Relaxed structures: P6/mmm ThNi2(0001) on Pm-3m CsPbF3(100)

5 cells of ThNi2(0001) on 3 of CsPbF3(100), with [1-100] along [011]; the film is strained by +0.2% and −3.6% in the plane and +2.2% along its normal. The learned potential PET-MAD placed the film on the substrate, for up to three pairs of terminations. DFT then relaxed up to 6 Å on each side of the interface, with the rest of the substrate held and the rest of the film rigid, and the same atoms of each slab alone.

The interface (12 Cs, 36 F, 40 Ni, 12 Pb and 20 Th atoms), relaxed in r2SCAN+rVV10:
120
Lattice="4.8015 4.8015 0 -9.603 4.8015 0 0 0 46.08" pbc="T T F"
F -2.426 2.401 6.592
F 2.376 2.401 6.592
F -2.426 7.202 6.592
Cs -9.581 4.804 6.756
Cs -4.78 4.804 6.756
Cs 0.022 4.804 6.756
F 0.057 2.371 8.778
F -7.257 4.824 8.783
F -2.455 4.824 8.783
F 2.346 4.824 8.783
F -4.745 7.172 8.778
F 0.057 7.172 8.778
Pb -2.368 2.416 8.891
Pb -7.169 7.218 8.891
Pb -2.368 7.218 8.891
Cs 0 0 11.432
F -2.401 2.401 11.432
F 2.401 2.401 11.432
Cs -4.801 4.801 11.432
Cs 0 4.801 11.432
F -2.401 7.202 11.432
F -4.801 2.401 13.833
Pb -2.401 2.401 13.833
F 0 2.401 13.833
Pb 2.401 2.401 13.833
F -7.202 4.801 13.833
F -2.401 4.801 13.833
F 2.401 4.801 13.833
F -4.801 7.202 13.833
Pb -2.401 7.202 13.833
Cs 0 0 16.234
F -2.401 2.401 16.234
F 2.401 2.401 16.234
Cs -4.801 4.801 16.234
Cs 0 4.801 16.234
F -2.401 7.202 16.234
F -4.801 2.401 18.634
Pb -2.401 2.401 18.634
F 0 2.401 18.634
Pb 2.401 2.401 18.634
F -7.202 4.801 18.634
F -2.401 4.801 18.634
F 2.401 4.801 18.634
F -4.801 7.202 18.634
Pb -2.401 7.202 18.634
Cs -4.755 4.848 20.554
F -2.637 6.974 20.924
Cs -4.849 9.202 21.031
F -2.516 2.826 21.132
Cs -0.43 4.772 21.054
F -6.763 7.09 21.153
Pb -3.221 2.172 23.376
Pb -7.438 6.397 23.362
F -0.859 3.149 23.708
F 3.087 4.05 23.696
Pb -5.531 4.1 24.045
F -0.161 0.876 25.206
F 0.8 4.687 25.189
F -1.702 5.315 25.272
F -4.349 7.973 25.261
Th -0.875 3.053 25.984
Th 2.987 4.003 25.957
Th -3.766 5.908 26.329
Th -7.665 4.913 26.405
Th 0.05 6.792 26.422
Ni -2.43 1.387 27.944
Ni 1.345 2.454 27.93
Ni -3.088 3.616 28.097
Ni -6.044 6.578 28.087
Ni -2.2 7.493 28.11
Ni -5.311 4.353 28.231
Ni -0.247 0.804 28.273
Ni 0.694 4.613 28.267
Ni -1.514 5.27 28.343
Ni -4.424 8.191 28.331
Th -0.884 3.015 30.032
Th 2.934 4.005 30.027
Th -7.601 4.968 30.088
Th -3.78 5.906 30.09
Th 0.085 6.88 30.096
Ni -0.268 0.775 31.981
Ni -2.484 1.44 31.979
Ni 1.357 2.4 31.979
Ni -3.148 3.656 31.981
Ni -5.365 4.321 31.979
Ni 0.693 4.616 31.981
Ni -1.524 5.281 31.979
Ni -6.029 6.536 31.981
Ni -2.188 7.497 31.981
Ni -4.405 8.162 31.979
Th -0.895 3.027 33.9
Th 2.946 3.988 33.9
Th -7.617 4.948 33.9
Th -3.776 5.908 33.9
Th 0.065 6.869 33.9
Ni -0.268 0.771 35.758
Ni -2.482 1.438 35.759
Ni 1.359 2.398 35.759
Ni -3.149 3.652 35.758
Ni -5.363 4.319 35.759
Ni 0.692 4.612 35.758
Ni -1.522 5.279 35.759
Ni -6.03 6.533 35.758
Ni -2.189 7.493 35.758
Ni -4.403 8.16 35.759
Th -0.887 3.027 37.76
Th 2.954 3.988 37.76
Th -7.609 4.948 37.76
Th -3.768 5.908 37.76
Th 0.073 6.869 37.76
Ni -0.264 0.766 39.508
Ni -2.476 1.435 39.511
Ni 1.365 2.395 39.511
Ni -3.144 3.647 39.508
Ni -5.357 4.316 39.511
Ni 0.697 4.607 39.508
Ni -1.516 5.276 39.511
Ni -6.025 6.528 39.508
Ni -2.184 7.488 39.508
Ni -4.397 8.157 39.511

The strained slab of P6/mmm ThNi2(0001) alone (40 Ni and 20 Th atoms), relaxed in r2SCAN+rVV10:
60
Lattice="4.8015 4.8015 0 -9.603 4.8015 0 0 0 26.88" pbc="T T F"
Th -0.937 2.995 6.882
Th 2.904 3.955 6.882
Th -7.659 4.916 6.882
Th -3.818 5.876 6.882
Th 0.023 6.836 6.882
Ni -0.31 0.741 8.482
Ni -2.525 1.407 8.481
Ni 1.316 2.368 8.481
Ni -3.19 3.622 8.482
Ni -5.406 4.288 8.481
Ni 0.651 4.583 8.482
Ni -1.565 5.248 8.481
Ni -6.071 6.503 8.482
Ni -2.23 7.463 8.482
Ni -4.446 8.129 8.481
Th -0.939 2.995 10.516
Th 2.902 3.956 10.516
Th -7.661 4.916 10.516
Th -3.82 5.876 10.516
Th 0.021 6.837 10.516
Ni -0.31 0.743 12.419
Ni -2.526 1.408 12.418
Ni 1.315 2.368 12.418
Ni -3.19 3.624 12.419
Ni -5.407 4.289 12.418
Ni 0.651 4.584 12.419
Ni -1.566 5.249 12.418
Ni -6.071 6.505 12.419
Ni -2.23 7.465 12.419
Ni -4.447 8.13 12.418
Th -0.937 2.996 14.339
Th 2.904 3.956 14.339
Th -7.659 4.917 14.339
Th -3.818 5.877 14.339
Th 0.023 6.837 14.339
Ni -0.31 0.739 16.196
Ni -2.525 1.406 16.197
Ni 1.317 2.367 16.197
Ni -3.191 3.62 16.196
Ni -5.405 4.287 16.197
Ni 0.65 4.58 16.196
Ni -1.564 5.248 16.197
Ni -6.072 6.501 16.196
Ni -2.231 7.461 16.196
Ni -4.445 8.129 16.197
Th -0.929 2.996 18.199
Th 2.912 3.956 18.199
Th -7.651 4.916 18.199
Th -3.81 5.877 18.199
Th 0.031 6.837 18.199
Ni -0.306 0.734 19.947
Ni -2.518 1.403 19.949
Ni 1.323 2.364 19.949
Ni -3.187 3.615 19.947
Ni -5.399 4.284 19.949
Ni 0.655 4.576 19.947
Ni -1.558 5.244 19.949
Ni -6.067 6.496 19.947
Ni -2.226 7.457 19.947
Ni -4.439 8.125 19.949

The interface (12 Cs, 36 F, 40 Ni, 12 Pb and 20 Th atoms), relaxed in r2SCAN+rVV10:
120
Lattice="4.8015 4.8015 0 -9.603 4.8015 0 0 0 46.08" pbc="T T F"
Pb -2.411 2.399 6.519
Pb 2.391 2.399 6.519
Pb -2.411 7.2 6.519
F -0.001 2.4 6.928
F -7.214 4.804 6.928
F -2.412 4.804 6.928
F 2.389 4.804 6.928
F -4.803 7.201 6.928
F -0.001 7.201 6.928
F -2.404 2.399 8.726
F 2.397 2.399 8.726
F -2.404 7.201 8.726
Cs -4.807 4.801 8.867
Cs -0.005 4.801 8.867
Cs 4.796 4.801 8.867
F -4.801 2.401 11.217
Pb -2.401 2.401 11.217
F 0 2.401 11.217
Pb 2.401 2.401 11.217
F -7.202 4.801 11.217
F -2.401 4.801 11.217
F 2.401 4.801 11.217
F -4.801 7.202 11.217
Pb -2.401 7.202 11.217
Cs 0 0 13.618
F -2.401 2.401 13.618
F 2.401 2.401 13.618
Cs -4.801 4.801 13.618
Cs 0 4.801 13.618
F -2.401 7.202 13.618
F -4.801 2.401 16.018
Pb -2.401 2.401 16.018
F 0 2.401 16.018
Pb 2.401 2.401 16.018
F -7.202 4.801 16.018
F -2.401 4.801 16.018
F 2.401 4.801 16.018
F -4.801 7.202 16.018
Pb -2.401 7.202 16.018
Cs 0 0 18.419
F -2.401 2.401 18.419
F 2.401 2.401 18.419
Cs -4.801 4.801 18.419
Cs 0 4.801 18.419
F -2.401 7.202 18.419
F -7.218 4.775 20.387
F -2.395 4.831 20.446
F -4.783 7.192 20.381
F 0.031 2.386 20.478
F 2.396 4.771 20.511
F -0.027 7.205 20.456
Pb -2.413 7.197 20.686
Pb -2.366 2.393 20.819
Pb 2.389 2.395 20.751
Cs -4.838 4.741 22.628
Cs -0.031 4.95 22.692
Cs -4.735 9.449 22.712
F -3.715 6.955 23.989
F -7.172 5.055 24.159
F -0.642 7.23 24.286
Th -3.45 6.663 26.247
Th -4.442 2.718 26.319
Th -7.342 5.709 26.319
Th -0.653 3.609 26.522
Th 3.125 4.709 26.519
Ni -6.663 3.434 27.928
Ni -5.037 5.056 27.898
Ni -2.853 4.361 28.049
Ni -1.255 6.001 28.004
Ni -5.725 7.257 28.014
Ni -4.087 8.854 27.989
Ni 0.018 1.437 28.141
Ni 0.927 5.308 28.126
Ni -2.219 2.12 28.168
Ni 1.634 3.092 28.168
Th -3.467 6.622 30.019
Th -4.451 2.794 30.055
Th -0.607 3.731 30.123
Th 3.254 4.671 30.117
Th -7.29 5.64 30.05
Ni 0.038 1.48 31.993
Ni -2.178 2.145 31.992
Ni 1.663 3.105 31.992
Ni -6.684 3.4 31.993
Ni -2.843 4.36 31.993
Ni -5.059 5.025 31.992
Ni 0.999 5.321 31.993
Ni -1.218 5.986 31.992
Ni -5.724 7.241 31.993
Ni -4.099 8.867 31.992
Th -4.431 2.772 33.913
Th -0.589 3.732 33.913
Th 3.252 4.693 33.913
Th -7.311 5.653 33.913
Th -3.47 6.613 33.913
Ni 0.038 1.476 35.77
Ni -2.177 2.143 35.771
Ni 1.665 3.103 35.771
Ni -6.684 3.396 35.77
Ni -2.843 4.357 35.77
Ni -5.058 5.024 35.771
Ni 0.998 5.317 35.77
Ni -1.216 5.984 35.771
Ni -5.724 7.237 35.77
Ni -4.097 8.865 35.771
Th -4.423 2.772 37.773
Th -0.581 3.732 37.773
Th 3.26 4.693 37.773
Th -7.304 5.653 37.773
Th -3.462 6.613 37.773
Ni 0.042 1.471 39.521
Ni -2.17 2.14 39.523
Ni 1.671 3.1 39.523
Ni -6.68 3.392 39.521
Ni -2.839 4.352 39.521
Ni -5.051 5.021 39.523
Ni 1.002 5.312 39.521
Ni -1.21 5.981 39.523
Ni -5.72 7.233 39.521
Ni -4.091 8.862 39.523

The interface (12 Cs, 36 F, 40 Ni, 12 Pb and 20 Th atoms), relaxed in r2SCAN+rVV10:
120
Lattice="4.8015 4.8015 0 -9.603 4.8015 0 0 0 46.08" pbc="T T F"
F -2.426 2.401 6.968
F 2.376 2.401 6.968
F -2.426 7.202 6.968
Cs -9.581 4.804 7.131
Cs -4.78 4.804 7.131
Cs 0.022 4.804 7.131
F 0.057 2.371 9.153
F -7.257 4.824 9.158
F -2.455 4.824 9.158
F 2.346 4.824 9.158
F -4.745 7.172 9.153
F 0.057 7.172 9.153
Pb -2.368 2.416 9.267
Pb -7.169 7.218 9.267
Pb -2.368 7.218 9.267
Cs 0 0 11.807
F -2.401 2.401 11.807
F 2.401 2.401 11.807
Cs -4.801 4.801 11.807
Cs 0 4.801 11.807
F -2.401 7.202 11.807
F -4.801 2.401 14.208
Pb -2.401 2.401 14.208
F 0 2.401 14.208
Pb 2.401 2.401 14.208
F -7.202 4.801 14.208
F -2.401 4.801 14.208
F 2.401 4.801 14.208
F -4.801 7.202 14.208
Pb -2.401 7.202 14.208
Cs 0 0 16.609
F -2.401 2.401 16.609
F 2.401 2.401 16.609
Cs -4.801 4.801 16.609
Cs 0 4.801 16.609
F -2.401 7.202 16.609
F -4.801 2.401 19.009
Pb -2.401 2.401 19.009
F 0 2.401 19.009
Pb 2.401 2.401 19.009
F -7.202 4.801 19.009
F -2.401 4.801 19.009
F 2.401 4.801 19.009
F -4.801 7.202 19.009
Pb -2.401 7.202 19.009
Cs -4.845 4.807 21.245
Cs 0.014 4.69 21.294
Cs 0.086 0.103 21.384
F -2.382 7.559 21.439
F -2.128 2.429 21.461
F -7.322 7.033 21.473
F -2.431 4.849 23.047
F 0.041 7.16 22.972
F 2.418 4.869 23.107
F -4.682 7.179 23.08
Pb -2.379 7.093 23.643
Pb -2.559 2.399 23.698
Pb -7.005 7.377 23.717
F 0.126 2.621 23.809
F -7.378 4.906 24.022
Ni 0.035 3.267 25.732
Ni -2.01 4.449 25.916
Ni 2.271 4.588 25.936
Ni -7.325 5.141 26.012
Ni 0.19 5.789 25.962
Ni -0.269 0.696 26.086
Ni -4.158 3.386 26.056
Ni -3.791 6.023 26.201
Ni -5.809 7.439 26.176
Ni -1.745 7.502 26.238
Th -2.276 1.955 27.575
Th 1.579 2.754 27.743
Th -4.125 8.565 27.849
Th -5.248 4.79 27.92
Th -1.292 5.66 28.025
Ni -0.056 1.29 29.768
Ni -0.686 3.464 29.844
Ni 3.194 4.438 29.828
Ni -4.466 2.447 29.897
Ni -2.91 4.129 29.913
Ni 1.009 5.049 29.867
Ni -7.465 5.396 29.895
Ni -3.574 6.371 29.946
Ni -5.821 7.025 29.883
Ni -1.892 7.988 29.938
Th -2.268 1.88 31.734
Th 1.574 2.841 31.734
Th -5.148 4.761 31.734
Th -1.307 5.721 31.734
Th -4.188 8.602 31.734
Ni -0.016 1.253 33.655
Ni -4.521 2.508 33.656
Ni -0.68 3.469 33.656
Ni -2.896 4.134 33.655
Ni 3.161 4.429 33.656
Ni 0.945 5.094 33.655
Ni -7.402 5.389 33.656
Ni -3.561 6.349 33.656
Ni -5.777 7.015 33.655
Ni -1.936 7.975 33.655
Th -2.273 1.879 35.504
Th 1.568 2.84 35.504
Th -5.154 4.76 35.504
Th -1.313 5.72 35.504
Th -4.194 8.601 35.504
Ni -0.006 1.254 37.546
Ni -4.515 2.507 37.55
Ni -0.674 3.467 37.55
Ni -2.887 4.135 37.546
Ni 3.167 4.427 37.55
Ni 0.954 5.095 37.546
Ni -7.396 5.388 37.55
Ni -3.555 6.348 37.55
Ni -5.768 7.016 37.546
Ni -1.927 7.976 37.546
Th -2.262 1.881 39.141
Th 1.579 2.841 39.141
Th -5.143 4.762 39.141
Th -1.302 5.722 39.141
Th -4.183 8.603 39.141

The strained slab of P6/mmm ThNi2(0001) alone (40 Ni and 20 Th atoms), relaxed in r2SCAN+rVV10:
60
Lattice="4.8015 4.8015 0 -9.603 4.8015 0 0 0 26.88" pbc="T T F"
Ni 0.19 3.336 6.85
Ni -1.907 4.401 6.823
Ni 0.319 5.805 6.847
Ni -4.066 3.409 6.899
Ni 2.441 4.523 6.949
Ni -0.197 0.884 6.988
Ni -7.359 5.272 7.045
Ni -3.64 6.074 7.021
Ni -5.83 7.226 6.998
Ni -1.659 7.657 7.021
Th -2.241 1.982 8.496
Th -5.172 4.797 8.748
Th -4.165 8.551 8.652
Th 1.64 2.768 8.779
Th -1.255 5.762 8.838
Ni -0.023 1.284 10.694
Ni 3.212 4.438 10.73
Ni -4.437 2.508 10.764
Ni -0.643 3.486 10.755
Ni -2.853 4.162 10.767
Ni 1.019 5.104 10.782
Ni -7.42 5.389 10.768
Ni -3.523 6.384 10.776
Ni -5.759 7.016 10.767
Ni -1.867 7.999 10.784
Th -2.226 1.898 12.61
Th 1.615 2.858 12.61
Th -5.107 4.779 12.61
Th -1.266 5.739 12.61
Th -4.147 8.62 12.61
Ni 0.026 1.27 14.531
Ni -4.48 2.526 14.532
Ni -0.638 3.486 14.532
Ni -2.855 4.151 14.531
Ni 3.203 4.447 14.532
Ni 0.986 5.112 14.531
Ni -7.36 5.407 14.532
Ni -3.519 6.367 14.532
Ni -5.736 7.032 14.531
Ni -1.895 7.993 14.531
Th -2.232 1.897 16.379
Th 1.609 2.857 16.379
Th -5.113 4.778 16.379
Th -1.272 5.738 16.379
Th -4.153 8.619 16.379
Ni 0.035 1.272 18.422
Ni -4.474 2.525 18.425
Ni -0.633 3.485 18.425
Ni -2.845 4.152 18.422
Ni 3.209 4.445 18.425
Ni 0.996 5.113 18.422
Ni -7.355 5.405 18.425
Ni -3.513 6.366 18.425
Ni -5.726 7.033 18.422
Ni -1.885 7.994 18.422
Th -2.221 1.899 20.017
Th 1.62 2.859 20.017
Th -5.102 4.78 20.017
Th -1.261 5.74 20.017
Th -4.142 8.621 20.017
